Relaxed structures from a DFT study of these cases:
- (cyclopentadienyl)tris(dimethylamido)hafnium adsorbed on a full inhibitor layer of 1,3-dimethylimidazol-2-ylidene (bound by IMe → C5H7N2* + ½ H2; 3.4 per nm²) on bare W(110)
- the reaction HfCp(NMe2)3 → C11H22HfN3* + H* (by C-H scission; HfCp(NMe2)3 = (cyclopentadienyl)tris(dimethylamido)hafnium) at a full inhibitor layer of 1,3-dimethylimidazol-2-ylidene (bound by IMe → C5H7N2* + ½ H2; 3.4 per nm²) on bare W(110)
- the reaction HfCp(NMe2)3 → Hf(C5H5)(NMe2)2* + NMe2* (HfCp(NMe2)3 = (cyclopentadienyl)tris(dimethylamido)hafnium) at a full inhibitor layer of 1,3-dimethylimidazol-2-ylidene (bound by IMe → C5H7N2* + ½ H2; 3.4 per nm²) on bare W(110)
- (cyclopentadienyl)tris(dimethylamido)hafnium adsorbed on a full inhibitor layer of 1,3-dimethylimidazol-2-ylidene (bound by IMe → C5H7N2* + ½ H2; 3.4 per nm²), less one molecule per cell, on bare W(110)
- the reaction HfCp(NMe2)3 → C11H22HfN3* + H* (by C-H scission; HfCp(NMe2)3 = (cyclopentadienyl)tris(dimethylamido)hafnium) at a full inhibitor layer of 1,3-dimethylimidazol-2-ylidene (bound by IMe → C5H7N2* + ½ H2; 3.4 per nm²), less one molecule per cell, on bare W(110)

They can include metastable forms and reference structures, such as a clean host or a free molecule. Learned potentials proposed many of the starting structures, and made any amorphous part.

A slab (C31H51HfN11W84), relaxed in r2SCAN+rVV10 with the first 42 atoms held:
178
Lattice="12.9382 0 0 -5.9863 11.47 0 0 0 27.5" pbc="T T F"
W 3.862 0.273 6
W 11.586 0.819 6
W 6.373 1.365 6
W 1.159 1.912 6
W 8.883 2.458 6
W 3.669 3.004 6
W -1.545 3.55 6
W 6.179 4.096 6
W 0.965 4.643 6
W 8.69 5.189 6
W 3.476 5.735 6
W -1.738 6.281 6
W 5.986 6.827 6
W 0.772 7.374 6
W 8.497 7.92 6
W 3.283 8.466 6
W -1.931 9.012 6
W 5.793 9.558 6
W 0.579 10.104 6
W -4.635 10.651 6
W 3.09 11.197 6
W 0 0 8.235
W 7.724 0.546 8.235
W 2.51 1.092 8.235
W 10.235 1.639 8.235
W 5.021 2.185 8.235
W -0.193 2.731 8.235
W 7.531 3.277 8.235
W 2.317 3.823 8.235
W 10.042 4.37 8.235
W 4.828 4.916 8.235
W -0.386 5.462 8.235
W 7.338 6.008 8.235
W 2.124 6.554 8.235
W -3.09 7.101 8.235
W 4.635 7.647 8.235
W -0.579 8.193 8.235
W 7.145 8.739 8.235
W 1.931 9.285 8.235
W -3.283 9.832 8.235
W 4.441 10.378 8.235
W -0.772 10.924 8.235
W 1.168 1.919 10.425
W -1.737 6.286 10.449
W 5.783 9.57 10.446
W 3.872 0.274 10.482
W 11.595 0.831 10.468
W 6.37 1.356 10.491
W 8.885 2.451 10.46
W 3.673 3.008 10.489
W -1.546 3.56 10.48
W 6.175 4.089 10.492
W 0.971 4.633 10.47
W 8.677 5.185 10.481
W 3.47 5.742 10.451
W 5.984 6.834 10.49
W 0.761 7.356 10.477
W 8.495 7.925 10.487
W 3.286 8.463 10.467
W -1.934 9.009 10.477
W 0.597 10.096 10.455
W -4.632 10.655 10.487
W 3.093 11.205 10.473
W 7.749 0.501 12.602
W -0.204 2.72 12.639
W 2.304 3.857 12.621
W 10.009 4.357 12.566
W 2.111 6.545 12.608
W 4.64 7.671 12.626
W -0.587 8.13 12.596
W 1.935 9.273 12.624
W 4.461 10.378 12.609
W -5.961 11.469 12.601
W 2.534 1.139 12.696
W 10.271 1.619 12.68
W 5.08 2.174 12.746
W 7.534 3.243 12.674
W 4.836 4.967 12.737
W 7.377 6.004 12.683
W -3.125 7.101 12.674
W 7.145 8.784 12.743
W -3.218 9.817 12.688
W -0.759 10.892 12.685
W -0.418 5.45 12.77
C 11.626 2.431 14.58
C 8.651 6.526 14.631
C -1.889 10.426 14.627
H 10.635 1.871 14.706
C 6.183 2.654 14.655
H 7.325 2.736 14.691
H 7.728 5.845 14.676
H -2.824 9.759 14.683
C 3.123 1.222 14.767
C -1.1 4.933 14.771
C 7.709 8.796 14.824
C 5.187 4.892 14.869
H 2.826 4.019 15.021
H 0.853 0.15 15.131
H 6.046 1.733 15.233
H -0.656 1.832 15.221
H 9.341 5.924 15.225
H 5.323 7.694 15.24
H -1.201 9.843 15.244
N -1.503 3.709 15.277
H 3.622 7.168 15.276
H -1.815 7.703 15.303
H 6.126 11.045 15.289
N 3.773 0.16 15.366
H 1.241 3.267 15.356
H -0.071 7.425 15.381
N 8.325 7.708 15.402
H 2.063 8.951 15.405
N 5.697 3.769 15.458
C 2.266 3.369 15.72
N 2.91 2.086 15.827
C 4.578 7.115 15.809
C 7.114 11.032 15.76
N -1.249 5.772 15.865
N 5.012 5.75 15.925
C -1.025 7.197 15.868
N 7.591 9.679 15.88
C 2.391 9.884 15.851
H 4.602 9.623 16.002
H 0.499 11.042 16.017
C 3.73 10.238 16.16
C 1.566 10.988 16.164
C -1.88 3.8 16.598
C 9.711 0.077 16.679
C 3.946 0.358 16.714
C 8.374 0.542 16.687
H 2.271 3.855 16.696
C 8.588 7.914 16.733
H 0.112 0.011 16.754
C 5.861 3.928 16.812
H 1.658 7.351 16.778
H 4.464 7.54 16.807
H -1.017 7.55 16.901
H 10.577 0.622 17.022
H 8.046 1.519 17.01
C 3.411 1.575 17.001
C -1.722 5.092 16.968
C 8.144 9.162 17.034
C 5.424 5.178 17.112
H 10.716 2.943 17.152
H 9.046 7.158 17.348
H -1.557 11.101 17.345
H 6.241 3.142 17.441
H 2.635 6.182 17.673
C 1.906 7.001 17.778
H 3.366 2.125 17.926
H -1.898 5.585 17.909
H 5.363 5.706 18.048
H -4.768 9.721 17.954
H 0.997 6.555 18.214
H 5.512 9.985 18.385
Hf 2.498 10.106 18.377
N 2.422 8.068 18.608
H 5.567 0.905 19.117
H 7.299 1.237 19.3
H 5.927 11.425 19.338
H -1.204 10.009 19.441
C 5.384 10.464 19.36
N 0.816 10.664 19.397
C 6.486 0.586 19.636
H 0.02 8.753 19.716
N 3.984 10.633 19.682
H 3.586 6.734 19.776
C 2.822 7.519 19.896
C -0.226 9.798 19.907
H 5.89 9.826 20.102
H 1.97 7.055 20.416
H 3.233 8.295 20.543
H 6.339 0.784 20.709
H -0.361 9.927 20.992
C 3.823 11.207 21
H 10.279 0.731 21.074
H 2.766 11.31 21.247
H 4.291 10.577 21.773

A slab (C31H51HfN11W84), relaxed in r2SCAN+rVV10 with the first 42 atoms held:
178
Lattice="12.9382 0 0 -5.9863 11.47 0 0 0 27.5" pbc="T T F"
W 3.862 0.273 6
W 11.586 0.819 6
W 6.373 1.365 6
W 1.159 1.912 6
W 8.883 2.458 6
W 3.669 3.004 6
W -1.545 3.55 6
W 6.179 4.096 6
W 0.965 4.643 6
W 8.69 5.189 6
W 3.476 5.735 6
W -1.738 6.281 6
W 5.986 6.827 6
W 0.772 7.374 6
W 8.497 7.92 6
W 3.283 8.466 6
W -1.931 9.012 6
W 5.793 9.558 6
W 0.579 10.104 6
W -4.635 10.651 6
W 3.09 11.197 6
W 0 0 8.235
W 7.724 0.546 8.235
W 2.51 1.092 8.235
W 10.235 1.639 8.235
W 5.021 2.185 8.235
W -0.193 2.731 8.235
W 7.531 3.277 8.235
W 2.317 3.823 8.235
W 10.042 4.37 8.235
W 4.828 4.916 8.235
W -0.386 5.462 8.235
W 7.338 6.008 8.235
W 2.124 6.554 8.235
W -3.09 7.101 8.235
W 4.635 7.647 8.235
W -0.579 8.193 8.235
W 7.145 8.739 8.235
W 1.931 9.285 8.235
W -3.283 9.832 8.235
W 4.441 10.378 8.235
W -0.772 10.924 8.235
W 1.171 1.919 10.429
W 3.469 5.744 10.45
W 5.785 9.568 10.442
W 3.87 0.272 10.484
W 11.595 0.831 10.468
W 6.366 1.359 10.488
W 8.885 2.453 10.46
W 3.673 3.011 10.49
W -1.543 3.558 10.477
W 6.176 4.095 10.493
W 0.973 4.632 10.467
W 8.674 5.183 10.484
W -1.74 6.284 10.451
W 5.982 6.831 10.493
W 0.762 7.356 10.474
W 8.49 7.921 10.486
W 3.282 8.467 10.466
W -1.939 9.009 10.479
W 0.588 10.099 10.461
W -4.633 10.655 10.486
W 3.091 11.204 10.471
W 7.753 0.502 12.604
W -0.205 2.719 12.642
W 2.308 3.856 12.618
W 10.018 4.35 12.567
W 2.12 6.549 12.61
W -3.09 7.117 12.631
W 4.64 7.675 12.623
W -0.574 8.138 12.593
W 1.938 9.271 12.625
W 4.465 10.377 12.606
W -5.956 11.463 12.596
W 2.535 1.157 12.71
W 10.27 1.61 12.676
W 5.09 2.186 12.734
W 7.542 3.256 12.667
W 4.844 4.978 12.748
W 7.388 6.018 12.74
W 7.155 8.792 12.747
W -3.213 9.841 12.736
W -0.746 10.905 12.668
W -0.401 5.441 12.759
C 11.573 2.437 14.572
C 6.193 2.679 14.645
C 8.519 6.505 14.638
H -3.282 6.588 14.631
H 10.617 1.835 14.726
H 7.336 2.727 14.691
C -1.104 4.929 14.744
C -2.139 10.38 14.656
H -0.996 10.402 14.693
C 2.911 1.184 14.835
C 5.219 4.927 14.875
C 7.571 8.76 14.862
H 0.633 0.066 15.04
H 2.821 3.956 15.02
H -1.252 7.713 15.098
H 5.097 7.692 15.148
H 6.028 1.754 15.212
H -0.661 1.886 15.208
N -1.596 3.728 15.232
H 8.4 5.588 15.23
H -2.338 9.481 15.251
N 3.406 0.059 15.439
N 8.086 7.638 15.448
H 1.178 3.416 15.462
N 5.726 3.796 15.454
H 3.459 7.113 15.541
H 5.938 11.018 15.492
H 1.68 9.077 15.591
H 0.331 7.174 15.673
C 2.226 3.4 15.768
N -1.209 5.769 15.841
C 6.987 10.997 15.799
N 2.723 2.051 15.886
N 5.017 5.764 15.946
C -0.74 7.134 15.881
C 4.503 7.104 15.871
N 7.467 9.645 15.91
C 2.062 9.966 16.08
H 4.25 9.585 16.19
C 3.414 10.232 16.394
H 0.228 11.203 16.358
C -1.996 3.842 16.548
C 1.298 11.095 16.469
H 2.343 3.909 16.726
H 0.166 0.03 16.759
C 3.534 0.22 16.798
C 5.846 3.924 16.815
C 8.342 7.826 16.785
C -1.753 5.117 16.928
H -0.954 7.561 16.861
H 4.595 7.563 16.857
C 9.471 0.051 16.974
C 8.168 0.586 17.011
C 3.1 1.475 17.084
H 10.521 3.01 17.085
C 5.393 5.164 17.131
C 7.95 9.092 17.081
H 10.367 0.539 17.33
H 7.899 1.552 17.411
H 6.223 3.132 17.439
H 8.759 7.049 17.402
H -2.082 10.906 17.439
H -1.909 5.615 17.87
H 0.879 6.41 17.908
H 2.501 7.112 17.946
H 3.029 2.007 18.017
H -4.98 9.64 18.007
H 5.303 5.669 18.079
H 5.387 10.231 18.258
H 5.928 0.966 18.503
C 1.576 7.003 18.519
Hf 2.125 10.009 18.559
N 1.032 8.298 18.876
H -0.976 7.625 19.038
H 5.813 8.684 18.994
C 5.269 9.628 19.156
H 1.808 6.402 19.414
N 3.875 9.382 19.453
C 6.145 0.86 19.566
C -0.2 8.155 19.616
N 1.088 11.253 19.812
H 6.522 1.826 19.942
H -0.597 9.133 19.894
H 5.779 10.149 19.984
H 5.185 0.678 20.077
H 4.363 7.577 20.446
H -0.051 7.57 20.54
C 3.793 8.506 20.611
H 2.76 8.226 20.824
C 1.267 11.066 21.241
H 4.212 8.981 21.512
H 1.977 10.263 21.451
H 7.637 0.508 21.724
H 0.318 10.809 21.735

A slab (C31H51HfN11W84), relaxed in r2SCAN+rVV10 with the first 42 atoms held:
178
Lattice="12.9382 0 0 -5.9863 11.47 0 0 0 27.5" pbc="T T F"
W 3.862 0.273 6
W 11.586 0.819 6
W 6.373 1.365 6
W 1.159 1.912 6
W 8.883 2.458 6
W 3.669 3.004 6
W -1.545 3.55 6
W 6.179 4.096 6
W 0.965 4.643 6
W 8.69 5.189 6
W 3.476 5.735 6
W -1.738 6.281 6
W 5.986 6.827 6
W 0.772 7.374 6
W 8.497 7.92 6
W 3.283 8.466 6
W -1.931 9.012 6
W 5.793 9.558 6
W 0.579 10.104 6
W -4.635 10.651 6
W 3.09 11.197 6
W 0 0 8.235
W 7.724 0.546 8.235
W 2.51 1.092 8.235
W 10.235 1.639 8.235
W 5.021 2.185 8.235
W -0.193 2.731 8.235
W 7.531 3.277 8.235
W 2.317 3.823 8.235
W 10.042 4.37 8.235
W 4.828 4.916 8.235
W -0.386 5.462 8.235
W 7.338 6.008 8.235
W 2.124 6.554 8.235
W -3.09 7.101 8.235
W 4.635 7.647 8.235
W -0.579 8.193 8.235
W 7.145 8.739 8.235
W 1.931 9.285 8.235
W -3.283 9.832 8.235
W 4.441 10.378 8.235
W -0.772 10.924 8.235
W 1.167 1.92 10.417
W -1.738 6.285 10.448
W 5.787 9.575 10.447
W 3.873 0.278 10.474
W 11.588 0.823 10.476
W 6.37 1.364 10.491
W 8.877 2.44 10.469
W 3.672 3.008 10.486
W -1.547 3.563 10.474
W 6.172 4.086 10.492
W 0.97 4.631 10.462
W 8.677 5.185 10.477
W 3.469 5.743 10.453
W 5.989 6.837 10.481
W 0.765 7.359 10.48
W 8.501 7.925 10.476
W 3.293 8.47 10.476
W -1.931 9.011 10.469
W 0.599 10.104 10.455
W -4.634 10.657 10.484
W 3.087 11.19 10.498
W 0.025 0.011 12.602
W -0.198 2.734 12.63
W 2.309 3.858 12.618
W 10.006 4.361 12.573
W 2.104 6.53 12.618
W 4.682 7.673 12.608
W -0.59 8.131 12.595
W -0.767 10.895 12.637
W 7.766 0.505 12.677
W 2.532 1.136 12.678
W 10.282 1.656 12.666
W 7.533 3.247 12.674
W 4.839 4.959 12.731
W -0.421 5.464 12.75
W 7.375 6.009 12.669
W -3.133 7.105 12.664
W 7.16 8.788 12.713
W 1.92 9.251 12.731
W -3.22 9.824 12.683
W 4.449 10.429 12.674
W 5.057 2.185 12.753
H 2.959 7.854 13.66
C 11.636 2.473 14.57
C 6.154 2.71 14.65
C 8.622 6.533 14.623
C 2.501 10.286 14.554
C -1.83 10.449 14.595
C 3.204 1.256 14.717
H 10.657 1.908 14.693
H 7.301 2.762 14.668
C -1.155 4.98 14.736
H 7.689 5.869 14.662
H -2.787 9.816 14.677
C 7.76 8.84 14.783
C 5.278 4.995 14.851
H 2.846 4.063 14.986
H 5.58 7.732 14.963
H 1.042 0.218 15.145
H 4.621 9.678 15.113
H 6.303 11.132 15.116
H 0.653 11.445 15.115
H -0.634 1.888 15.212
H 9.29 5.919 15.228
H -0.309 7.527 15.195
H -1.144 9.862 15.213
C 3.807 10.39 15.218
C 1.73 11.371 15.166
N 3.885 0.206 15.309
H 6.006 1.82 15.269
H 1.297 3.236 15.33
N -1.518 3.75 15.257
N 5.734 3.853 15.449
H 1.744 7.063 15.385
N 8.316 7.728 15.383
H -2.054 7.756 15.417
H 3.903 7.469 15.523
C 2.32 3.38 15.686
C -5.699 11.101 15.69
N 3.016 2.127 15.778
N -1.341 5.827 15.819
C -1.168 7.26 15.82
C 4.949 7.298 15.761
N 7.666 9.735 15.832
N 5.243 5.897 15.888
C 8.552 0.665 16.043
C 9.813 0.071 16.066
C 1.847 6.753 16.429
H 2.73 6.103 16.508
C 4.119 0.429 16.641
H 8.257 1.55 16.591
C -1.893 3.84 16.579
H 0.126 0.065 16.678
H 10.654 0.413 16.65
H 2.311 3.858 16.665
H 0.983 6.123 16.68
H 5.191 7.791 16.702
C 8.567 7.936 16.717
C 6.006 4.04 16.782
H -0.98 7.593 16.842
C 3.578 1.642 16.934
C -1.781 5.141 16.932
C -4.756 9.208 16.997
H 10.738 2.976 17.144
C 5.69 5.328 17.065
Hf 2.3 9.911 17.229
H -1.305 11.2 17.235
H 8.983 7.167 17.345
N 1.955 7.885 17.319
H 6.378 3.247 17.409
H 5.393 9.817 17.41
H 3.566 2.207 17.851
H -1.963 5.637 17.87
H -4.717 9.775 17.912
H 5.73 5.888 17.984
N 0.761 10.581 18.422
C 5.162 9.955 18.467
H 7.583 1.036 18.627
H -0.289 8.773 18.623
H 5.812 0.997 18.734
C 2.069 7.366 18.678
N 3.741 10.068 18.696
H 2.977 6.752 18.799
H 5.709 10.852 18.811
H 1.208 6.721 18.918
C 6.734 0.449 18.983
H 5.594 9.098 19.009
H -1.241 10.214 19.03
C -0.238 9.761 19.08
H 2.102 8.158 19.427
H 6.801 0.418 20.082
C 3.494 10.216 20.113
H -0.012 9.632 20.152
H 2.427 10.283 20.324
H 3.975 11.123 20.515
H 3.898 9.365 20.685

A slab (C31H51HfN11W84), relaxed in r2SCAN+rVV10 with the first 42 atoms held:
178
Lattice="12.9382 0 0 -5.9863 11.47 0 0 0 27.5" pbc="T T F"
W 3.862 0.273 6
W 11.586 0.819 6
W 6.373 1.365 6
W 1.159 1.912 6
W 8.883 2.458 6
W 3.669 3.004 6
W -1.545 3.55 6
W 6.179 4.096 6
W 0.965 4.643 6
W 8.69 5.189 6
W 3.476 5.735 6
W -1.738 6.281 6
W 5.986 6.827 6
W 0.772 7.374 6
W 8.497 7.92 6
W 3.283 8.466 6
W -1.931 9.012 6
W 5.793 9.558 6
W 0.579 10.104 6
W -4.635 10.651 6
W 3.09 11.197 6
W 0 0 8.235
W 7.724 0.546 8.235
W 2.51 1.092 8.235
W 10.235 1.639 8.235
W 5.021 2.185 8.235
W -0.193 2.731 8.235
W 7.531 3.277 8.235
W 2.317 3.823 8.235
W 10.042 4.37 8.235
W 4.828 4.916 8.235
W -0.386 5.462 8.235
W 7.338 6.008 8.235
W 2.124 6.554 8.235
W -3.09 7.101 8.235
W 4.635 7.647 8.235
W -0.579 8.193 8.235
W 7.145 8.739 8.235
W 1.931 9.285 8.235
W -3.283 9.832 8.235
W 4.441 10.378 8.235
W -0.772 10.924 8.235
W 1.168 1.919 10.417
W -1.738 6.285 10.447
W 5.787 9.575 10.447
W 3.873 0.278 10.474
W 11.588 0.823 10.475
W 6.37 1.364 10.491
W 8.877 2.441 10.469
W 3.674 3.009 10.488
W -1.547 3.563 10.473
W 6.172 4.088 10.494
W 0.971 4.631 10.462
W 8.677 5.185 10.477
W 3.469 5.741 10.455
W 5.989 6.835 10.483
W 0.765 7.359 10.478
W 8.501 7.926 10.477
W 3.292 8.47 10.474
W -1.932 9.011 10.469
W 0.598 10.104 10.453
W -4.634 10.658 10.484
W 3.088 11.191 10.497
W 0.026 0.011 12.602
W -0.196 2.733 12.632
W 2.31 3.856 12.618
W 10.007 4.361 12.572
W 2.103 6.528 12.616
W 4.68 7.672 12.604
W -0.59 8.13 12.593
W -0.767 10.896 12.635
W 7.768 0.505 12.677
W 2.532 1.136 12.679
W 10.284 1.656 12.665
W 7.536 3.248 12.673
W 4.843 4.963 12.746
W -0.419 5.463 12.748
W 7.374 6.011 12.672
W -3.131 7.103 12.663
W 7.157 8.786 12.715
W 1.918 9.254 12.724
W -3.222 9.824 12.683
W 4.451 10.428 12.674
W 5.059 2.186 12.751
H 2.957 7.866 13.644
C 11.637 2.471 14.569
C 6.167 2.702 14.642
C 8.633 6.537 14.622
C 2.497 10.283 14.55
C -1.829 10.445 14.593
C 3.204 1.253 14.72
H 10.656 1.908 14.691
H 7.314 2.744 14.662
C -1.151 4.977 14.736
H 7.689 5.888 14.664
H -2.783 9.81 14.676
C 7.777 8.845 14.78
C 5.277 4.982 14.881
H 2.849 4.056 14.989
H 4.106 7.405 15.144
H 4.612 9.652 15.099
H 6.315 11.119 15.101
H 0.662 11.458 15.118
H 1.042 0.238 15.161
H -0.636 1.883 15.212
H 9.294 5.915 15.229
H -0.309 7.523 15.181
H -1.139 9.859 15.208
C 3.806 10.373 15.211
C 1.739 11.372 15.169
N 3.885 0.201 15.309
H 6.012 1.807 15.253
N -1.514 3.747 15.257
H 1.749 7.13 15.329
H 1.3 3.239 15.354
N 8.344 7.738 15.38
H -2.05 7.754 15.425
N 5.755 3.837 15.454
H 5.778 7.842 15.567
C 2.328 3.378 15.696
C -5.696 11.103 15.69
N 3.02 2.122 15.783
N -1.335 5.825 15.819
C -1.161 7.258 15.817
N 7.69 9.744 15.828
N 5.231 5.858 15.94
C 4.907 7.259 15.872
C 8.57 0.656 16.046
C 9.826 0.051 16.063
H 2.753 6.13 16.395
C 1.865 6.773 16.355
C 4.123 0.422 16.64
H 10.672 0.383 16.645
H 8.285 1.542 16.597
C -1.887 3.838 16.58
H 1.009 6.126 16.588
H 0.103 0.054 16.679
H 2.336 3.859 16.675
C 8.6 7.949 16.712
C 6.032 3.998 16.789
H -0.959 7.592 16.836
H 4.542 7.589 16.845
C 3.585 1.635 16.937
C -1.773 5.14 16.932
C -4.724 9.221 16.991
H 10.745 2.975 17.145
C 5.697 5.273 17.102
Hf 2.307 9.896 17.22
H -1.303 11.189 17.232
H 9.021 7.184 17.341
N 1.969 7.869 17.291
H 6.413 3.194 17.396
H 5.39 9.714 17.382
H 3.578 2.199 17.854
H -1.952 5.636 17.871
H -4.683 9.79 17.905
H 5.731 5.815 18.032
C 5.172 9.879 18.437
N 0.767 10.552 18.421
H 7.527 1.035 18.591
C 2.095 7.305 18.629
H -0.221 8.714 18.645
H 3.004 6.686 18.721
N 3.755 10.021 18.679
H 5.767 0.932 18.783
H 5.738 10.772 18.76
H 1.238 6.65 18.854
C 6.72 0.417 18.987
H 5.593 9.024 18.991
H -1.233 10.126 19.004
C -0.214 9.713 19.08
H 2.136 8.072 19.402
H 6.838 0.389 20.081
C 3.519 10.181 20.097
H -0.001 9.616 20.158
H 2.455 10.262 20.313
H 4.015 11.083 20.492
H 3.917 9.327 20.67
